Relaxed structures: I4/mcm Ta2Si(101) on Immm Li2PdO2(011)

3 cells of Ta2Si(101) on 5 of Li2PdO2(011), with [11-1] along [1-11]; the film is strained by +3.2% and −2.4% in the plane and +0.1% along its normal. The learned potential PET-MAD placed the film on the substrate, for up to three pairs of terminations. DFT then relaxed up to 6 Å on each side of the interface, with the rest of the substrate held and the rest of the film rigid, and the same atoms of each slab alone.

The interface (70 Li, 70 O, 35 Pd, 18 Si and 36 Ta atoms), relaxed in r2SCAN+rVV10:
229
Lattice="-1.4942 4.9451 0 -13.448 -4.9451 0 0 0 48" pbc="T T F"
Li -11.946 -3.78 6.627
Li -10.451 1.165 6.627
Li -7.463 1.165 6.627
Li -4.474 1.165 6.627
Li -1.486 1.165 6.627
O -13.443 -2.692 7.055
O -10.455 -2.692 7.055
O -7.467 -2.692 7.055
O -5.972 2.253 7.055
O -2.984 2.253 7.055
Pd -11.95 -1.386 7.544
Pd -8.961 -1.386 7.544
Pd -5.973 -1.386 7.544
Pd -4.478 3.559 7.544
Pd -1.49 3.559 7.544
O -13.445 -0.093 8.044
O -10.456 -0.093 8.044
O -7.468 -0.093 8.044
O -4.479 -0.093 8.044
O -1.491 -0.093 8.044
Li -13.444 -3.808 8.614
Li -10.456 -3.808 8.614
Li -8.962 1.138 8.614
Li -5.973 1.138 8.614
Li -2.985 1.138 8.614
Li -13.444 -0.441 9.943
Li -10.455 -0.441 9.943
Li -7.467 -0.441 9.943
Li -4.478 -0.441 9.943
Li -1.49 -0.441 9.943
O -13.447 -4.134 10.475
O -11.953 0.811 10.475
O -8.964 0.811 10.475
O -5.976 0.811 10.475
O -2.987 0.811 10.475
Pd -11.953 -2.848 10.984
Pd -8.965 -2.848 10.984
Pd -7.471 2.097 10.984
Pd -4.482 2.097 10.984
Pd -1.494 2.097 10.984
O -13.448 -1.564 11.493
O -10.46 -1.564 11.493
O -7.471 -1.564 11.493
O -4.483 -1.564 11.493
O -2.988 3.381 11.493
Li -11.954 -0.305 12.006
Li -8.965 -0.305 12.006
Li -5.977 -0.305 12.006
Li -2.988 -0.305 12.006
Li -1.494 4.64 12.006
Li -13.448 -1.855 13.389
Li -10.46 -1.855 13.389
Li -7.471 -1.855 13.389
Li -5.977 3.09 13.389
Li -2.988 3.09 13.389
O -11.954 -0.596 13.902
O -8.965 -0.596 13.902
O -5.977 -0.596 13.902
O -2.988 -0.596 13.902
O -1.494 4.349 13.902
Pd -11.954 -4.257 14.426
Pd -10.46 0.688 14.426
Pd -7.471 0.688 14.426
Pd -4.483 0.688 14.426
Pd -1.494 0.688 14.426
O -13.448 -2.973 14.949
O -10.46 -2.973 14.949
O -8.965 1.973 14.949
O -5.977 1.973 14.949
O -2.988 1.973 14.949
Li -11.954 -1.714 15.462
Li -8.965 -1.714 15.462
Li -5.977 -1.714 15.462
Li -4.483 3.231 15.462
Li -1.494 3.231 15.462
Li -13.448 -3.264 16.846
Li -10.46 -3.264 16.846
Li -8.965 1.682 16.846
Li -5.977 1.682 16.846
Li -2.988 1.682 16.846
O -11.954 -2.005 17.359
O -8.965 -2.005 17.359
O -5.977 -2.005 17.359
O -4.483 2.941 17.359
O -1.494 2.941 17.359
Pd -13.448 -0.72 17.882
Pd -10.46 -0.72 17.882
Pd -7.471 -0.72 17.882
Pd -4.483 -0.72 17.882
Pd -2.988 4.225 17.882
O -13.448 -4.381 18.405
O -11.954 0.564 18.405
O -8.965 0.564 18.405
O -5.977 0.564 18.405
O -2.988 0.564 18.405
Li -11.954 -3.122 18.918
Li -8.965 -3.122 18.918
Li -7.471 1.823 18.918
Li -4.483 1.823 18.918
Li -1.494 1.823 18.918
Li -13.448 -4.672 20.302
Li -11.954 0.273 20.302
Li -8.965 0.273 20.302
Li -5.977 0.273 20.302
Li -2.988 0.273 20.302
O -11.954 -3.413 20.815
O -10.46 1.532 20.815
O -7.471 1.532 20.815
O -4.483 1.532 20.815
O -1.494 1.532 20.815
Pd -13.448 -2.128 21.338
Pd -10.46 -2.128 21.338
Pd -7.471 -2.128 21.338
Pd -5.977 2.817 21.338
Pd -2.988 2.817 21.338
O -11.954 -0.844 21.861
O -8.965 -0.844 21.861
O -5.977 -0.844 21.861
O -2.988 -0.844 21.861
O -1.494 4.101 21.861
Li -13.448 0.415 22.375
Li -10.46 0.415 22.375
Li -7.471 0.415 22.375
Li -4.483 0.415 22.375
Li -1.494 0.415 22.375
Li -11.954 -1.135 23.758
Li -8.965 -1.135 23.758
Li -5.977 -1.135 23.758
Li -4.483 3.81 23.758
Li -1.494 3.81 23.758
O -13.448 0.124 24.271
O -10.46 0.124 24.271
O -7.471 0.124 24.271
O -4.483 0.124 24.271
O -1.494 0.124 24.271
Pd -10.464 -3.532 24.745
Pd -13.454 -3.535 24.778
Pd -8.965 1.406 24.757
Pd -5.972 1.408 24.773
Pd -2.988 1.4 24.791
O -8.968 -2.252 25.221
O -11.978 -2.245 25.259
O -7.47 2.69 25.254
O -4.464 2.691 25.297
O -1.498 2.696 25.294
Li -7.475 -1 25.831
Li -13.443 -0.913 25.828
Li -2.986 3.962 25.77
Li -10.476 -1.146 25.956
Li -4.479 -1.089 25.954
Li -8.915 -2.549 27.044
Li -12.153 -2.463 27.119
Li -7.532 2.423 27.116
Li -4.309 2.492 27.192
Li -1.402 2.53 27.158
O -7.517 -1.563 27.626
O -2.967 3.739 27.648
O -13.471 -1.151 27.683
O -10.51 -2.192 27.77
O -5.945 3.034 27.788
Pd -0.111 0.069 28.298
Li -10.529 -3.827 28.739
Pd -2.719 0.069 28.665
Pd -7.699 -0.001 28.803
Li -5.705 1.609 28.912
Li -7.628 -2.38 29.258
Li -12.95 -1.922 29.293
Li -2.695 2.975 29.383
O -12.304 -3.707 29.473
O -3.884 1.604 29.487
Pd -10.297 -1.235 29.583
Pd -5.162 -1.077 29.571
O -7.721 1.643 30.079
O -10.413 1.606 30.176
O -1.015 3.266 30.413
Ta -14.036 0.272 31.081
Ta -9.034 0.481 31.145
Ta -4.093 0.688 31.14
Si -11.544 -0.644 31.463
Si -6.439 -0.474 31.49
Si -1.668 -0.263 31.556
Ta -9.948 -2.792 31.772
Ta -6.647 2.174 31.798
Ta -1.503 2.348 32.05
Ta -7.643 -2.107 33.216
Ta -4.159 2.845 33.208
Ta -12.575 -2.158 33.275
Si -12.741 0.497 33.445
Si -7.768 0.544 33.465
Si -2.805 0.565 33.514
Ta -10.24 -0.156 33.799
Ta -5.264 -0.143 33.888
Ta -1.79 4.804 33.877
Ta -10.075 -2.74 35.094
Ta -6.593 2.227 35.094
Ta -1.621 2.237 35.13
Si -12.532 -3.442 35.487
Si -9.056 1.507 35.452
Si -4.083 1.542 35.477
Ta -12.662 -0.774 35.778
Ta -7.693 -0.768 35.764
Ta -2.721 -0.742 35.766
Ta -10.259 -0.171 37.072
Ta -5.278 -0.171 37.072
Ta -1.791 4.774 37.072
Si -13.84 -2.447 37.415
Si -8.859 -2.447 37.415
Si -5.373 2.498 37.415
Ta -11.322 -3.184 37.777
Ta -7.835 1.761 37.777
Ta -2.854 1.761 37.777
Ta -12.646 -0.764 39.023
Ta -7.665 -0.764 39.023
Ta -2.685 -0.764 39.023
Si -10.165 -1.463 39.325
Si -5.184 -1.463 39.325
Si -1.698 3.482 39.325
Ta -13.699 -3.753 39.693
Ta -10.213 1.192 39.693
Ta -5.232 1.192 39.693
Ta -11.283 -3.181 40.872
Ta -7.796 1.764 40.872
Ta -2.815 1.764 40.872
Ta -13.73 -1.323 41.407
Ta -8.749 -1.323 41.407
Ta -3.768 -1.323 41.407
Si -11.307 -0.504 41.476
Si -6.326 -0.504 41.476
Si -2.84 4.441 41.476

The strained slab of I4/mcm Ta2Si(101) alone (18 Si and 36 Ta atoms), relaxed in r2SCAN+rVV10:
54
Lattice="-1.4942 4.9451 0 -13.448 -4.9451 0 0 0 24" pbc="T T F"
Ta -12.588 -4.51 6.98
Si -11.504 -0.457 6.953
Si -6.524 -0.458 6.953
Si -1.543 -0.457 6.953
Ta -9.101 0.439 6.98
Ta -4.121 0.436 6.98
Ta -10.078 -2.745 7.487
Ta -6.591 2.2 7.487
Ta -1.61 2.2 7.487
Ta -12.662 -2.121 8.71
Ta -7.681 -2.121 8.711
Ta -4.195 2.824 8.71
Si -12.713 0.547 9.08
Si -7.732 0.547 9.08
Si -2.752 0.547 9.08
Ta -10.222 -0.138 9.381
Ta -5.242 -0.138 9.381
Ta -1.755 4.807 9.381
Ta -10.064 -2.692 10.67
Ta -6.578 2.254 10.67
Ta -1.597 2.254 10.67
Si -12.535 -3.408 11.008
Si -9.048 1.538 11.008
Si -4.068 1.538 11.008
Ta -12.673 -0.752 11.336
Ta -7.692 -0.752 11.336
Ta -2.712 -0.752 11.336
Ta -10.248 -0.167 12.627
Ta -5.267 -0.167 12.627
Ta -1.78 4.779 12.627
Si -13.829 -2.442 12.97
Si -8.848 -2.442 12.97
Si -5.362 2.503 12.97
Ta -11.311 -3.179 13.331
Ta -7.824 1.766 13.331
Ta -2.843 1.766 13.331
Ta -12.635 -0.76 14.577
Ta -7.654 -0.76 14.577
Ta -2.674 -0.76 14.577
Si -10.154 -1.458 14.88
Si -5.173 -1.458 14.88
Si -1.687 3.487 14.88
Ta -13.688 -3.748 15.247
Ta -10.201 1.197 15.247
Ta -5.221 1.197 15.247
Ta -11.271 -3.176 16.427
Ta -7.785 1.769 16.427
Ta -2.804 1.769 16.427
Ta -13.719 -1.318 16.961
Ta -8.738 -1.318 16.961
Ta -3.757 -1.318 16.961
Si -11.296 -0.499 17.03
Si -6.315 -0.499 17.03
Si -2.829 4.446 17.03
